Relaxed point defects in C39Si39AsB (P1)

Each is one defect in a periodic cell, named by the atoms that it adds and removes. Nearby atoms may have rearranged, and its site needn't be the most stable one. Unless it was free, the lattice is the bulk crystal's, which may come from another functional.

One Si vacancy (As2B2C78Si77), relaxed in r2SCAN:
159
Lattice="-4.6661 10.102 0.0005 2.9171 -15.1521 -10.1043 -5.2492 -15.1539 10.1021" pbc="T T T"
Si 0.013 -9.425 -9.657
C 1.161 -15.486 -7.772
C 0.578 -12.454 -7.778
C 0.007 -9.428 -7.764
C -2.917 -8.41 -7.773
C -0.577 -6.397 -7.769
Si 1.738 -13.804 -7.166
Si -1.174 -12.79 -7.146
Si 1.17 -10.776 -7.144
Si -1.75 -9.757 -7.143
Si 0.587 -7.745 -7.133
Si -2.333 -6.727 -7.141
C -4.074 -11.742 -5.29
C 0.044 -4.74 -5.264
C -2.959 -3.702 -5.269
C -0.006 -18.837 -5.237
C -0.601 -15.809 -5.233
C -1.182 -12.787 -5.242
C 1.168 -10.774 -5.24
C -1.752 -9.75 -5.24
C 0.589 -7.741 -5.234
C -2.334 -6.717 -5.236
Si -0.582 -20.521 -4.614
Si -1.184 -17.494 -4.603
Si -1.776 -14.464 -4.605
Si 0.557 -12.44 -4.603
Si -2.337 -11.43 -4.616
Si -0.001 -9.423 -4.61
Si -2.921 -8.401 -4.611
Si -0.583 -6.41 -4.599
Si -3.523 -5.392 -4.6
As -1.161 -3.364 -4.601
Si -1.757 -0.32 -4.6
C -0.562 -20.512 -2.723
C -3.483 -19.523 -2.719
C -1.212 -17.478 -2.714
C -4.197 -16.43 -2.665
C -1.886 -14.422 -2.713
C -2.364 -11.409 -2.726
C -0.002 -9.425 -2.719
C -2.923 -8.379 -2.721
C -0.577 -6.408 -2.715
C -3.562 -5.377 -2.716
B -1.15 -3.361 -2.672
C -4.13 -2.339 -2.718
C -1.751 -0.313 -2.715
Si -1.748 -19.178 -2.087
Si -4.676 -18.196 -2.079
Si -2.41 -16.123 -2.071
Si -0.61 -11.102 -2.087
Si -3.497 -10.055 -2.092
Si -1.163 -8.074 -2.09
Si -4.12 -7.049 -2.088
Si -1.782 -5.08 -2.065
Si -4.736 -4.01 -2.083
Si -2.371 -1.988 -2.063
Si -2.911 1.025 -2.087
Si -3.485 4.059 -2.085
Si -0.97 -22.227 -2.009
Si -3.087 -13.016 -2.014
B -5.381 -15.567 -1.94
C -5.262 -15.208 -0.326
C -2.919 -27.289 -0.185
C -3.482 -24.244 -0.175
C -4.065 -21.22 -0.183
C -1.744 -19.189 -0.189
C -4.662 -18.201 -0.183
C -2.338 -16.152 -0.181
C -3.501 -10.091 -0.192
C -1.167 -8.075 -0.192
C -4.091 -7.062 -0.191
C -1.762 -5.06 -0.164
C -4.681 -4.029 -0.186
C -2.353 -2.007 -0.161
C -5.262 -1.003 -0.188
C -2.918 1.014 -0.19
C -3.497 4.05 -0.188
C -4.06 7.072 -0.16
C -2.914 -13.125 -0.143
C -5.832 -12.114 -0.139
Si -2.326 -25.598 0.417
Si -5.82 -21.556 0.44
Si -3.486 -19.537 0.438
Si -6.414 -18.531 0.438
Si -4.082 -16.504 0.416
Si -4.677 -13.502 0.401
Si -2.341 -11.441 0.444
Si -5.244 -10.434 0.445
Si -2.919 -8.407 0.426
Si -5.836 -7.398 0.432
Si -3.511 -5.378 0.436
Si -1.168 -3.363 0.426
Si -4.097 -2.347 0.447
Si -1.757 -0.336 0.44
Si -4.669 0.679 0.429
Si -2.339 2.696 0.433
Si -5.249 3.71 0.436
Si -2.907 -22.561 0.454
Si -1.753 -14.471 0.451
C -2.914 -22.562 2.347
C -3.484 -19.533 2.333
C -6.412 -18.524 2.338
C -4.079 -16.501 2.316
C -6.994 -15.492 2.316
C -4.675 -13.499 2.312
C -2.342 -11.449 2.326
C -5.244 -10.443 2.327
C -2.917 -8.411 2.318
C -5.831 -7.402 2.323
C -3.509 -5.375 2.326
C -6.416 -4.376 2.345
C -4.096 -2.349 2.343
C -4.668 0.681 2.32
C -5.245 3.711 2.324
Si -5.232 -19.875 2.941
Si -5.823 -16.828 2.933
Si -4.087 -11.8 2.946
Si -4.668 -8.758 2.933
Si -2.334 -6.721 2.932
Si -6.421 0.333 2.932
Si -2.906 -17.846 2.96
Si -3.499 -14.822 2.96
Si -6.415 -13.813 2.961
Si -6.983 -10.778 2.973
Si -5.248 -5.722 2.967
Si -2.921 -3.694 2.964
Si -5.844 -2.687 2.976
Si -3.511 -0.665 2.966
C -5.808 -16.797 4.832
C -4.087 -11.806 4.849
C -4.701 -8.777 4.811
C -6.403 0.296 4.808
C -3.494 -14.82 4.862
C -6.414 -13.809 4.862
C -6.973 -10.778 4.881
C -7.562 -7.743 4.87
C -5.242 -5.724 4.869
C -5.849 -2.684 4.885
Si -4.046 -16.497 5.504
Si -4.665 -13.483 5.491
Si -7.575 -12.457 5.495
Si -5.213 -10.462 5.519
Si -8.118 -9.427 5.511
Si -5.803 -7.41 5.501
Si -6.411 -4.377 5.494
Si -7.035 -1.348 5.518
As -2.919 -8.433 5.581
C -4.665 -13.492 7.384
C -7.57 -12.443 7.384
C -5.092 -10.455 7.44
C -8.074 -9.433 7.395
C -5.691 -7.442 7.395
C -8.677 -6.395 7.391
Si -5.233 -15.175 8.018
Si -5.814 -12.139 8.024
Si -6.312 -9.114 8.037
Si -9.252 -8.082 8.04
Si -6.923 -6.073 8.024
C -5.247 -15.165 9.92
